Relaxed structures: amorphous Co77P18B5

A learned potential made each cell by melting and quenching, and DFT then relaxed it at 0 K.

A cell of the glass, with its volume free (5 B, 77 Co and 18 P atoms), relaxed in r2SCAN:
100
Lattice="10.1907 0 0 0 10.1907 0 0 0 10.1907" pbc="T T T"
Co 7.791 8.158 0.033
Co 2.755 1.755 0.128
Co 1.789 8.383 0.15
Co 9.759 9.584 0.056
P 4.107 8.311 0.286
Co 3.293 6.232 0.519
P 6.059 2.895 0.581
Co 5.781 6.922 0.6
P 9.918 3.368 1.05
P 7.768 6.027 0.953
Co 9.86 7.299 1.093
Co 6.022 9.252 1.454
B 8.024 9.631 1.456
Co 3.484 10.045 1.486
Co 8.988 1.236 1.576
Co 1.207 0.305 1.672
Co 7.7 3.72 1.73
P 3.112 4.357 1.841
Co 6.589 1.32 1.875
Co 1.209 5.584 1.897
Co 5.23 4.963 2.001
Co 4.337 2.438 2.121
Co 1.67 2.81 2.119
Co 1.817 7.986 2.407
Co 9.188 5.363 2.538
Co 7.864 7.688 2.459
Co 4.296 8.007 2.546
Co 9.692 9.163 2.609
P 2.837 1.236 3.149
Co 9.681 2.969 3.102
Co 5.057 0.294 3.412
Co 6.932 5.711 3.405
Co 3.062 5.976 3.39
B 5.101 6.485 3.515
Co 7.514 9.999 3.504
Co 0.124 7.033 3.695
P 9.505 0.863 3.8
B 8.259 4.109 3.835
Co 7.538 2.151 3.879
Co 6.165 8.202 4.025
Co 2.923 9.394 3.959
Co 0.973 4.54 4.051
P 5.294 2.692 4.228
Co 3.106 3.525 4.192
Co 1.174 1.857 4.449
Co 4.841 4.982 4.753
P 1.987 7.566 4.807
Co 8.542 8.221 4.795
Co 0.526 9.398 4.794
Co 8.823 5.712 5.011
Co 4.146 7.396 5.122
Co 3.509 1.326 5.342
Co 9.372 3.085 5.447
Co 6.939 4.039 5.366
P 4.664 9.564 5.439
Co 6.166 1.13 5.537
Co 6.592 6.523 5.72
Co 8.576 0.511 5.801
Co 2.458 5.569 5.903
P 0.26 4.843 6.131
P 0.674 0.799 6.323
Co 0.461 7.187 6.345
Co 1.796 3.162 6.399
Co 4.701 3.209 6.447
Co 6.62 8.914 6.375
Co 2.509 9.24 6.461
P 8.423 7.368 6.841
Co 4.668 5.812 6.964
Co 7.863 2.564 7.117
Co 4.681 0.605 7.437
Co 8.451 5.183 7.444
Co 4.583 8.146 7.377
P 6.422 4.371 7.525
P 6.954 0.663 7.685
Co 1.972 1.132 7.986
Co 9.972 3.277 7.996
Co 9.434 0.943 8.12
Co 3.082 4.538 8.105
Co 0.89 5.316 8.065
Co 2.5 7.174 8.082
Co 0.767 9.142 8.106
Co 8.282 9.115 8.164
P 3.746 2.418 8.306
Co 6.662 6.906 8.279
Co 5.953 2.488 8.617
B 1.727 3.035 8.55
Co 9.683 7.269 8.733
Co 3.291 9.535 8.884
Co 5.809 9.065 9.104
P 4.755 5.766 9.167
Co 8.305 2.754 9.594
Co 6.649 4.745 9.732
B 1.529 0.105 9.751
Co 7.474 0.476 9.904
Co 0.444 1.836 9.911
Co 9.366 5.032 10.006
P 1.167 6.331 9.951
Co 4.205 3.808 10.13
Co 4.991 0.901 10.165
Co 1.652 4.134 10.181

A cell of the glass, with its volume free (5 B, 77 Co and 18 P atoms), relaxed in r2SCAN:
100
Lattice="10.2125 0 0 0 10.2125 0 0 0 10.2125" pbc="T T T"
Co 9.976 2.683 0.022
Co 6.294 4.775 0.042
B 4.3 0.785 0.37
Co 4.655 2.839 0.37
Co 3.908 5.331 0.382
Co 7.309 2.71 0.663
Co 3.522 7.717 0.704
B 9.447 8.943 0.836
B 2.93 9.706 0.782
P 8.667 4.541 0.896
Co 1.22 8.387 1.095
P 1.583 2.475 1.247
Co 5.663 6.779 1.315
Co 9.717 6.76 1.298
Co 8.515 0.503 1.355
Co 7.66 8.152 1.436
Co 5.019 9.41 1.551
Co 0.819 0.433 1.767
Co 0.531 4.306 1.931
Co 5.791 1.487 2.048
Co 1.949 6.236 1.996
Co 3.237 1.087 2.074
Co 3.073 3.876 2.09
Co 5.715 4.194 2.286
Co 7.617 5.853 2.257
P 4.093 5.833 2.569
Co 8.363 3.494 2.743
Co 9.639 8.61 2.839
Co 2.872 9.042 2.94
Co 7.108 9.578 3.063
P 7.737 1.517 3.157
Co 1.504 2.433 3.533
P 4.969 8.323 3.503
Co 4.216 2.473 3.592
Co 9.815 6.154 3.699
P 1.257 7.548 3.678
P 7.924 7.452 3.78
P 1.445 0.273 3.855
Co 9.49 0.411 3.947
Co 5.108 0.249 3.995
P 10.026 3.987 4.012
Co 5.839 6.382 3.962
Co 1.867 4.894 4.115
Co 6.366 2.915 4.284
Co 4.335 4.567 4.406
Co 3.321 6.89 4.402
Co 7.698 4.911 4.472
Co 7.254 0.628 5.097
Co 3.171 0.962 5.087
Co 8.924 2.478 5.129
Co 6.54 8.511 5.247
P 2.569 3.137 5.38
Co 9.454 8.015 5.384
Co 1.859 8.901 5.351
B 9.435 5.662 5.635
Co 4.155 8.84 5.669
Co 1.15 6.536 5.832
Co 0.812 1.215 5.873
Co 0.551 3.958 6.146
Co 5.931 4.634 6.115
P 9.095 0.049 6.161
Co 4.612 2.712 6.264
Co 3.121 5.09 6.333
Co 7.484 6.536 6.306
P 6.891 2.335 6.356
Co 5.015 6.797 6.422
Co 5.288 0.397 6.557
Co 8.283 4.155 6.666
Co 2.964 0.027 7.285
Co 0.533 9.207 7.296
Co 2.921 7.657 7.409
Co 8.471 8.362 7.462
Co 7.444 0.489 7.58
Co 2.463 2.76 7.6
Co 9.604 6.052 7.591
Co 9.458 2.087 7.703
Co 6.106 8.655 7.685
B 0.984 7.302 7.81
P 1.159 1.012 8.077
P 6.724 5.373 8.067
P 0.396 3.906 8.282
Co 4.664 4.12 8.363
P 3.232 5.678 8.409
Co 4.475 1.603 8.452
Co 6.589 2.767 8.47
Co 5.129 6.746 8.945
Co 8.411 4.169 8.983
Co 1.955 9.005 9.188
Co 4.258 9.402 9.183
Co 9.955 7.839 9.298
P 8.291 1.339 9.436
Co 8.025 9.279 9.53
Co 7.828 6.67 9.574
Co 0.015 0.129 9.696
Co 1.872 6.682 9.654
Co 2.459 1.231 9.849
Co 2.121 3.937 9.794
Co 6.179 0.69 9.937
Co 0.087 5.359 9.87
P 6.11 8.43 10.028

A cell of the glass, with its volume free (5 B, 77 Co and 18 P atoms), relaxed in r2SCAN:
100
Lattice="10.1989 0 0 0 10.1989 0 0 0 10.1989" pbc="T T T"
Co 9.124 5.103 0.07
Co 8.157 8.978 0.433
Co 2.554 0.124 0.609
Co 5.118 4.693 0.619
Co 0.631 6.737 0.635
Co 0.464 1.427 0.734
Co 0.919 3.951 0.719
Co 4.786 9.458 0.818
P 8.446 0.934 0.873
Co 0.325 9.185 0.922
Co 2.806 5.623 1.083
Co 4.414 1.91 1.196
P 8.703 7.081 1.428
Co 7.346 5.261 1.536
Co 8.831 3.096 1.602
Co 6.446 7.541 1.552
P 2.313 2.233 1.782
Co 2.65 8.121 1.803
P 4.5 6.679 1.891
Co 6.395 3.06 1.973
Co 6.513 0.279 2.068
Co 9.692 5.234 2.554
P 1.47 6.355 2.634
Co 8.907 9.856 2.632
Co 4.107 3.824 2.684
Co 3.579 0.319 2.776
P 10.018 1.517 2.865
Co 1.732 4.121 3
Co 10.078 7.735 3.045
Co 1.217 9.919 3.016
P 5.33 1.638 3.339
Co 5.705 5.546 3.303
Co 4.683 8.41 3.265
P 6.992 8.699 3.321
Co 7.721 4.154 3.586
Co 3.352 5.932 3.614
Co 7.78 1.66 3.706
Co 7.872 6.713 3.703
Co 9.848 3.331 4.005
Co 1.804 1.91 4.057
P 2.919 9.367 4.456
Co 0.908 5.962 4.645
Co 6.117 10.151 4.643
Co 5.577 3.389 4.671
Co 3.18 3.861 4.918
Co 8.577 8.9 4.871
Co 10.001 0.694 4.964
Co 3.957 1.359 5.038
B 9.475 7.088 5.046
Co 5.715 7.433 5.141
Co 0.874 8.499 5.118
P 6.757 5.366 5.317
Co 9.032 5.028 5.446
Co 3.06 7.36 5.361
Co 7.782 2.862 5.667
Co 0.987 3.664 5.777
Co 4.583 5.41 5.952
B 2.419 2.293 6.102
Co 1.92 0.256 6.158
Co 4.302 9.385 6.303
Co 5.882 1.64 6.439
B 4.384 3.009 6.407
P 2.067 5.532 6.388
Co 7.87 6.959 6.395
P 6.789 8.981 6.36
Co 8.087 0.588 6.457
Co 0.153 6.657 6.942
P 9.43 3.172 6.994
Co 10.026 9.524 6.958
Co 6.263 4.13 7.179
Co 1.887 8.354 7.347
P 3.76 7.197 7.38
Co 3.571 1.309 7.498
Co 2.935 3.864 7.465
Co 0.927 1.946 7.581
Co 5.724 7.681 7.767
Co 8.482 4.92 7.944
Co 7.514 2.248 8.096
Co 5.95 0.084 8.163
B 8.704 6.896 8.232
Co 7.926 8.7 8.207
Co 0.688 4.295 8.406
Co 4.737 5.43 8.413
Co 2.166 6.238 8.731
Co 3.754 9.206 8.694
Co 1.383 0.042 8.754
Co 4.954 2.976 8.798
B 10.179 6.133 8.923
Co 9.158 0.42 8.965
Co 10.163 8.201 8.951
Co 9.397 2.808 9.43
Co 6.875 6.245 9.374
P 4.317 0.943 9.507
Co 2.411 2.307 9.565
P 3.119 4.356 9.612
P 6.259 8.488 9.699
Co 7.086 3.834 9.781
P 2.121 8.224 9.873
Co 4.363 7.203 9.999
Co 6.549 1.479 10.133

A cell of the glass, with its volume free (5 B, 77 Co and 18 P atoms), relaxed in r2SCAN:
100
Lattice="10.184 0 0 0 10.184 0 0 0 10.184" pbc="T T T"
Co 6.528 3.42 0.04
Co 0.047 8.285 0.235
Co 4.078 3.584 0.431
Co 5.462 5.524 0.5
P 4.159 8.051 0.451
Co 3.093 5.757 0.635
P 2.881 1.809 0.804
Co 7.977 5.589 0.768
Co 6.455 7.695 1.014
Co 1.604 3.958 1.137
Co 0.428 6.014 1.122
Co 8.206 9.55 1.114
Co 1.68 10.151 1.093
Co 9.191 3.55 1.32
Co 5.952 10.138 1.599
Co 9.79 1.264 1.718
Co 7.54 1.782 1.665
Co 2.027 7.678 1.668
Co 8.8 7.384 1.944
Co 5.276 2.265 1.991
Co 4.407 6.995 2.445
Co 4.638 4.615 2.537
P 6.554 6.13 2.513
Co 3.557 0.585 2.631
B 0.679 2.889 2.607
Co 10.134 9.253 2.589
Co 7.12 3.991 2.675
Co 2.944 2.993 2.79
Co 2.268 5.489 2.905
Co 10.051 4.805 3.015
P 4.72 9.032 3.007
Co 6.974 8.406 3.248
P 2.05 9.283 3.215
Co 8.187 0.283 3.572
Co 1.194 1.18 3.553
B 6.936 2.09 3.599
Co 0.54 7.043 3.562
Co 9.051 2.592 3.741
Co 8.295 6.035 3.939
Co 5.61 0.494 4.128
Co 5.225 2.956 4.258
Co 2.824 7.525 4.341
P 8.996 8.32 4.275
P 3.336 1.74 4.503
Co 1.211 3.518 4.542
Co 5.792 5.59 4.509
P 3.64 4.737 4.572
Co 5.17 7.993 4.804
P 9.872 1.068 5.143
Co 7.467 3.968 5.189
Co 0.886 9.178 5.171
Co 3.323 9.789 5.197
P 9.691 4.891 5.336
Co 1.721 5.72 5.344
Co 7.243 1.599 5.555
Co 7.402 7.427 5.579
P 6.533 9.557 5.774
Co 1.728 1.545 6.015
Co 9.897 7.121 6.039
Co 8.752 9.648 6.133
B 3.85 8.109 6.249
Co 9.508 2.897 6.331
Co 4.045 6.135 6.279
Co 4.439 1.574 6.404
Co 5.249 3.838 6.373
Co 2.876 3.801 6.642
P 6.195 5.833 6.752
Co 2.099 7.537 6.988
Co 8.293 5.432 7.067
Co 5.679 7.998 7.165
P 1.839 9.824 7.163
Co 0.673 5.179 7.371
P 8.207 1.353 7.476
Co 7.118 3.205 7.633
Co 6.112 0.436 7.679
B 2.726 5.664 7.714
Co 3.911 9.491 7.72
Co 0.097 0.924 7.848
P 1.055 2.92 7.769
Co 8.046 7.892 7.752
Co 0.144 8.576 7.984
Co 2.783 1.451 8.347
Co 4.713 4.781 8.496
Co 4.901 2.36 8.667
Co 4.031 7.08 8.679
Co 6.694 6.42 8.923
Co 8.304 9.885 8.889
Co 2.412 4.133 9.03
Co 9.342 6.493 9.043
P 8.178 4.428 9.074
Co 1.53 6.558 9.23
Co 6.017 8.882 9.336
Co 2.341 8.775 9.407
Co 8.637 2.151 9.595
Co 0.094 4.354 9.571
P 6.473 1.019 9.888
Co 1.011 2.133 9.915
P 10.13 0.241 9.951
B 8.066 7.851 9.985
Co 4.101 0.14 10.172
